Relaxed structures: P4/mmm FePt(100) on P3121 Te(10-10)

8 cells of FePt(100) on 3 of Te(10-10), with [001] along [1-21-3]; the film is strained by +2.3% and −3.6% in the plane and +0.8% along its normal. The learned potential PET-MAD placed the film on the substrate, for up to three pairs of terminations. DFT then relaxed up to 6 Å on each side of the interface, with the rest of the substrate held and the rest of the film rigid, and the same atoms of each slab alone.

The interface (40 Fe, 40 Pt and 54 Te atoms), relaxed in r2SCAN+rVV10:
134
Lattice="4.4666 5.9503 0 -8.9331 5.9503 0 0 0 50.4" pbc="T T F"
Te -6.184 5.838 7.445
Te -1.718 5.838 7.445
Te 2.749 5.838 7.445
Te 1.069 1.902 8.357
Te -3.398 7.852 8.357
Te 1.069 7.852 8.357
Te -1.65 3.876 9.47
Te 2.817 3.876 9.47
Te -1.65 9.826 9.47
Te -8.361 5.936 11.365
Te -3.894 5.936 11.365
Te 0.573 5.936 11.365
Te -1.185 1.983 12.379
Te -5.651 7.934 12.379
Te -1.185 7.934 12.379
Te -3.874 3.967 13.405
Te 0.592 3.967 13.405
Te -3.874 9.917 13.405
Te -6.107 5.95 15.221
Te -1.641 5.95 15.221
Te 2.826 5.95 15.221
Te 1.048 1.983 16.247
Te -3.418 7.934 16.247
Te 1.048 7.934 16.247
Te -1.641 3.967 17.273
Te 2.826 3.967 17.273
Te -1.641 9.917 17.273
Te -8.341 5.95 19.089
Te -3.874 5.95 19.089
Te 0.592 5.95 19.089
Te -1.185 1.983 20.115
Te -5.651 7.934 20.115
Te -1.185 7.934 20.115
Te -3.874 3.967 21.141
Te 0.592 3.967 21.141
Te -3.874 9.917 21.141
Te -6.107 5.95 22.957
Te -1.641 5.95 22.957
Te 2.826 5.95 22.957
Te 1.048 1.983 23.983
Te -3.418 7.934 23.983
Te 1.048 7.934 23.983
Te 2.873 3.946 24.871
Te -1.409 4.256 25.099
Te -5.856 4.386 25.197
Te -4.121 6.599 26.279
Te 0.308 6.606 26.327
Te 1.118 3.616 28.283
Te 3.091 5.733 28.298
Te -4.58 4.62 28.883
Te -1.428 6.972 28.946
Te -2.031 2.921 29.09
Te -7.116 6.233 29.092
Te -4.315 8.849 29.181
Fe -6.785 8.388 30.53
Fe 2.242 6.665 30.627
Fe 0.04 8.244 30.645
Fe -2.12 9.675 30.624
Fe -4.605 11.236 30.631
Fe 0.049 3.785 30.651
Fe -2.259 5.218 30.66
Fe -4.386 6.628 30.685
Pt 0.017 1.542 31.932
Pt -2.224 2.99 31.947
Pt -6.696 6.032 31.879
Pt 0.024 5.995 31.917
Pt -2.212 7.461 31.921
Pt -4.46 8.959 31.914
Pt -4.469 4.485 31.993
Pt 2.235 4.506 31.965
Fe 0.015 3.759 33.341
Fe -2.216 5.241 33.32
Fe -4.457 6.736 33.312
Fe 2.26 6.722 33.34
Fe -6.698 8.227 33.322
Fe 0.002 8.211 33.327
Fe -2.237 9.718 33.26
Fe -4.457 11.203 33.316
Pt -6.692 5.986 34.633
Pt -4.452 8.967 34.643
Pt 0.012 1.526 34.673
Pt -2.224 3.013 34.659
Pt -4.462 4.502 34.676
Pt 2.248 4.5 34.686
Pt 0.011 5.989 34.669
Pt -2.222 7.482 34.658
Fe 0.011 3.758 36.01
Fe -2.223 5.245 36.01
Fe -4.456 6.733 36.01
Fe 2.244 6.733 36.01
Fe -6.689 8.221 36.01
Fe 0.011 8.221 36.01
Fe -2.223 9.708 36.01
Fe -4.456 11.196 36.01
Pt 0.011 1.526 37.384
Pt -2.223 3.014 37.384
Pt -4.456 4.502 37.384
Pt 2.244 4.502 37.384
Pt -6.689 5.989 37.384
Pt 0.011 5.989 37.384
Pt -2.223 7.477 37.384
Pt -4.456 8.964 37.384
Fe 0.011 3.758 38.758
Fe -2.223 5.245 38.758
Fe -4.456 6.733 38.758
Fe 2.244 6.733 38.758
Fe -6.689 8.221 38.758
Fe 0.011 8.221 38.758
Fe -2.223 9.708 38.758
Fe -4.456 11.196 38.758
Pt 0.011 1.526 40.132
Pt -2.223 3.014 40.132
Pt -4.456 4.502 40.132
Pt 2.244 4.502 40.132
Pt -6.689 5.989 40.132
Pt 0.011 5.989 40.132
Pt -2.223 7.477 40.132
Pt -4.456 8.964 40.132
Fe 0.011 3.758 41.506
Fe -2.223 5.245 41.506
Fe -4.456 6.733 41.506
Fe 2.244 6.733 41.506
Fe -6.689 8.221 41.506
Fe 0.011 8.221 41.506
Fe -2.223 9.708 41.506
Fe -4.456 11.196 41.506
Pt 0.011 1.526 42.88
Pt -2.223 3.014 42.88
Pt -4.456 4.502 42.88
Pt 2.244 4.502 42.88
Pt -6.689 5.989 42.88
Pt 0.011 5.989 42.88
Pt -2.223 7.477 42.88
Pt -4.456 8.964 42.88

The strained slab of P4/mmm FePt(100) alone (40 Fe and 40 Pt atoms), relaxed in r2SCAN+rVV10:
80
Lattice="4.4666 5.9503 0 -8.9331 5.9503 0 0 0 25.6" pbc="T T F"
Fe 0.014 3.689 6.86
Fe -2.22 5.176 6.86
Fe -4.453 6.664 6.86
Fe 2.247 6.664 6.86
Fe -6.686 8.152 6.86
Fe 0.014 8.152 6.86
Fe -2.22 9.639 6.86
Fe -4.453 11.127 6.86
Pt 0.014 1.457 7.946
Pt -2.22 2.945 7.946
Pt -4.453 4.433 7.946
Pt 2.247 4.433 7.946
Pt -6.686 5.92 7.946
Pt 0.014 5.92 7.946
Pt -2.22 7.408 7.946
Pt -4.453 8.895 7.946
Fe 0.014 3.689 9.355
Fe -2.22 5.176 9.355
Fe -4.453 6.664 9.355
Fe 2.247 6.664 9.355
Fe -6.686 8.151 9.355
Fe 0.014 8.151 9.355
Fe -2.22 9.639 9.355
Fe -4.453 11.127 9.355
Pt 0.013 1.457 10.74
Pt -2.22 2.944 10.74
Pt -4.453 4.432 10.74
Pt 2.247 4.432 10.74
Pt -6.687 5.92 10.74
Pt 0.013 5.92 10.74
Pt -2.22 7.407 10.74
Pt -4.453 8.895 10.74
Fe 0.014 3.688 12.113
Fe -2.219 5.175 12.113
Fe -4.453 6.663 12.113
Fe 2.247 6.663 12.113
Fe -6.686 8.15 12.113
Fe 0.014 8.151 12.113
Fe -2.219 9.638 12.113
Fe -4.453 11.126 12.113
Pt 0.014 1.456 13.487
Pt -2.22 2.944 13.487
Pt -4.453 4.431 13.487
Pt 2.247 4.432 13.487
Pt -6.686 5.919 13.487
Pt 0.014 5.919 13.487
Pt -2.22 7.407 13.487
Pt -4.453 8.894 13.487
Fe 0.014 3.688 14.861
Fe -2.219 5.175 14.861
Fe -4.453 6.663 14.861
Fe 2.247 6.663 14.861
Fe -6.686 8.15 14.861
Fe 0.014 8.151 14.861
Fe -2.219 9.638 14.861
Fe -4.453 11.126 14.861
Pt 0.014 1.456 16.235
Pt -2.22 2.944 16.235
Pt -4.453 4.431 16.235
Pt 2.247 4.432 16.235
Pt -6.686 5.919 16.235
Pt 0.014 5.919 16.235
Pt -2.22 7.407 16.235
Pt -4.453 8.894 16.235
Fe 0.014 3.688 17.609
Fe -2.219 5.175 17.609
Fe -4.453 6.663 17.609
Fe 2.247 6.663 17.609
Fe -6.686 8.15 17.609
Fe 0.014 8.151 17.609
Fe -2.219 9.638 17.609
Fe -4.453 11.126 17.609
Pt 0.014 1.456 18.983
Pt -2.22 2.944 18.983
Pt -4.453 4.431 18.983
Pt 2.247 4.432 18.983
Pt -6.686 5.919 18.983
Pt 0.014 5.919 18.983
Pt -2.22 7.407 18.983
Pt -4.453 8.894 18.983

The interface (40 Fe, 40 Pt and 54 Te atoms), relaxed in r2SCAN+rVV10:
134
Lattice="4.4666 5.9503 0 -8.9331 5.9503 0 0 0 50.4" pbc="T T F"
Te -6.184 5.838 7.36
Te -1.718 5.838 7.36
Te 2.749 5.838 7.36
Te 1.069 1.902 8.273
Te -3.398 7.852 8.273
Te 1.069 7.852 8.273
Te -1.65 3.876 9.385
Te 2.817 3.876 9.385
Te -1.65 9.826 9.385
Te -8.361 5.936 11.281
Te -3.894 5.936 11.281
Te 0.573 5.936 11.281
Te -1.185 1.983 12.294
Te -5.651 7.934 12.294
Te -1.185 7.934 12.294
Te -3.874 3.967 13.32
Te 0.592 3.967 13.32
Te -3.874 9.917 13.32
Te -6.107 5.95 15.136
Te -1.641 5.95 15.136
Te 2.826 5.95 15.136
Te 1.048 1.983 16.162
Te -3.418 7.934 16.162
Te 1.048 7.934 16.162
Te -1.641 3.967 17.189
Te 2.826 3.967 17.189
Te -1.641 9.917 17.189
Te -8.341 5.95 19.004
Te -3.874 5.95 19.004
Te 0.592 5.95 19.004
Te -1.185 1.983 20.031
Te -5.651 7.934 20.031
Te -1.185 7.934 20.031
Te -3.874 3.967 21.057
Te 0.592 3.967 21.057
Te -3.874 9.917 21.057
Te -6.107 5.95 22.873
Te -1.641 5.95 22.873
Te 2.826 5.95 22.873
Te 1.048 1.983 23.899
Te -3.418 7.934 23.899
Te 1.048 7.934 23.899
Te -1.606 3.94 24.902
Te 2.743 4.027 24.894
Te -5.944 4.318 25.108
Te -4.267 6.579 26.162
Te -0.443 7.029 26.958
Te -0.452 1.871 27.164
Te -4.365 11.013 28.448
Te -6.215 8.654 28.473
Te -2.289 7.9 28.832
Te -2.179 3.314 28.852
Te 1.042 5.616 29.039
Te -5.101 5.268 29.213
Pt 1.502 3.216 30.734
Pt -0.8 4.593 30.691
Pt 3.619 6.016 30.706
Pt -3.014 6.157 30.689
Pt -5.361 7.534 30.703
Pt 1.461 7.618 30.73
Pt -0.846 9.046 30.741
Pt -2.969 10.713 30.681
Fe -0.842 6.847 32.03
Fe -5.2 9.799 32.047
Fe -0.784 2.381 32.05
Fe -3.018 3.894 32.059
Fe -7.549 6.899 32.078
Fe -3.091 8.393 32.05
Fe -5.237 5.354 32.194
Fe 1.406 5.386 32.16
Pt -0.819 4.633 33.448
Pt -3.028 6.138 33.446
Pt 3.649 6.119 33.45
Pt 1.407 3.14 33.468
Pt -5.275 7.619 33.456
Pt 1.422 7.623 33.46
Pt -0.821 9.062 33.465
Pt -3.034 10.597 33.454
Fe -0.829 2.407 34.83
Fe -3.048 3.894 34.841
Fe -5.276 5.374 34.842
Fe 1.417 5.383 34.837
Fe -3.046 8.355 34.834
Fe -5.281 9.845 34.845
Fe -7.514 6.864 34.852
Fe -0.815 6.862 34.854
Pt 1.415 3.147 36.19
Pt -0.818 4.635 36.19
Pt -3.051 6.122 36.19
Pt 3.649 6.123 36.19
Pt -5.285 7.61 36.19
Pt 1.415 7.61 36.19
Pt -0.818 9.098 36.19
Pt -3.051 10.585 36.19
Fe -0.818 2.404 37.564
Fe -3.051 3.891 37.564
Fe -5.285 5.379 37.564
Fe 1.415 5.379 37.564
Fe -7.518 6.866 37.564
Fe -0.818 6.866 37.564
Fe -3.051 8.354 37.564
Fe -5.285 9.841 37.564
Pt 1.415 3.147 38.938
Pt -0.818 4.635 38.938
Pt -3.051 6.122 38.938
Pt 3.649 6.123 38.938
Pt -5.285 7.61 38.938
Pt 1.415 7.61 38.938
Pt -0.818 9.098 38.938
Pt -3.051 10.585 38.938
Fe -0.818 2.404 40.312
Fe -3.051 3.891 40.312
Fe -5.285 5.379 40.312
Fe 1.415 5.379 40.312
Fe -7.518 6.866 40.312
Fe -0.818 6.866 40.312
Fe -3.051 8.354 40.312
Fe -5.285 9.841 40.312
Pt 1.415 3.147 41.686
Pt -0.818 4.635 41.686
Pt -3.051 6.122 41.686
Pt 3.649 6.123 41.686
Pt -5.285 7.61 41.686
Pt 1.415 7.61 41.686
Pt -0.818 9.098 41.686
Pt -3.051 10.585 41.686
Fe -0.818 2.404 43.06
Fe -3.051 3.891 43.06
Fe -5.285 5.379 43.06
Fe 1.415 5.379 43.06
Fe -7.518 6.866 43.06
Fe -0.818 6.866 43.06
Fe -3.051 8.354 43.06
Fe -5.285 9.841 43.06

The strained slab of P4/mmm FePt(100) alone (40 Fe and 40 Pt atoms), relaxed in r2SCAN+rVV10:
80
Lattice="4.4666 5.9503 0 -8.9331 5.9503 0 0 0 25.6" pbc="T T F"
Pt 1.338 3.093 6.678
Pt -0.895 4.58 6.678
Pt -3.128 6.068 6.678
Pt 3.571 6.068 6.678
Pt -5.362 7.556 6.678
Pt 1.338 7.556 6.678
Pt -0.895 9.043 6.678
Pt -3.128 10.531 6.678
Fe -0.895 2.349 7.934
Fe -3.128 3.837 7.934
Fe -5.362 5.324 7.934
Fe 1.338 5.324 7.934
Fe -7.595 6.812 7.934
Fe -0.895 6.812 7.934
Fe -3.128 8.299 7.934
Fe -5.362 9.787 7.934
Pt 1.339 3.093 9.388
Pt -0.895 4.58 9.388
Pt -3.128 6.068 9.388
Pt 3.572 6.068 9.388
Pt -5.361 7.555 9.388
Pt 1.339 7.555 9.388
Pt -0.895 9.043 9.388
Pt -3.128 10.531 9.388
Fe -0.895 2.349 10.761
Fe -3.128 3.836 10.761
Fe -5.361 5.324 10.761
Fe 1.339 5.324 10.761
Fe -7.594 6.811 10.761
Fe -0.895 6.811 10.761
Fe -3.128 8.299 10.761
Fe -5.361 9.787 10.761
Pt 1.339 3.093 12.113
Pt -0.894 4.58 12.113
Pt -3.128 6.068 12.113
Pt 3.572 6.068 12.113
Pt -5.361 7.555 12.113
Pt 1.339 7.555 12.113
Pt -0.895 9.043 12.113
Pt -3.128 10.53 12.113
Fe -0.894 2.349 13.487
Fe -3.128 3.836 13.487
Fe -5.361 5.324 13.487
Fe 1.339 5.324 13.487
Fe -7.594 6.811 13.487
Fe -0.894 6.811 13.487
Fe -3.128 8.299 13.487
Fe -5.361 9.787 13.487
Pt 1.339 3.093 14.861
Pt -0.894 4.58 14.861
Pt -3.128 6.068 14.861
Pt 3.572 6.068 14.861
Pt -5.361 7.555 14.861
Pt 1.339 7.555 14.861
Pt -0.895 9.043 14.861
Pt -3.128 10.53 14.861
Fe -0.894 2.349 16.235
Fe -3.128 3.836 16.235
Fe -5.361 5.324 16.235
Fe 1.339 5.324 16.235
Fe -7.594 6.811 16.235
Fe -0.894 6.811 16.235
Fe -3.128 8.299 16.235
Fe -5.361 9.787 16.235
Pt 1.339 3.093 17.609
Pt -0.894 4.58 17.609
Pt -3.128 6.068 17.609
Pt 3.572 6.068 17.609
Pt -5.361 7.555 17.609
Pt 1.339 7.555 17.609
Pt -0.895 9.043 17.609
Pt -3.128 10.53 17.609
Fe -0.894 2.349 18.983
Fe -3.128 3.836 18.983
Fe -5.361 5.324 18.983
Fe 1.339 5.324 18.983
Fe -7.594 6.811 18.983
Fe -0.894 6.811 18.983
Fe -3.128 8.299 18.983
Fe -5.361 9.787 18.983
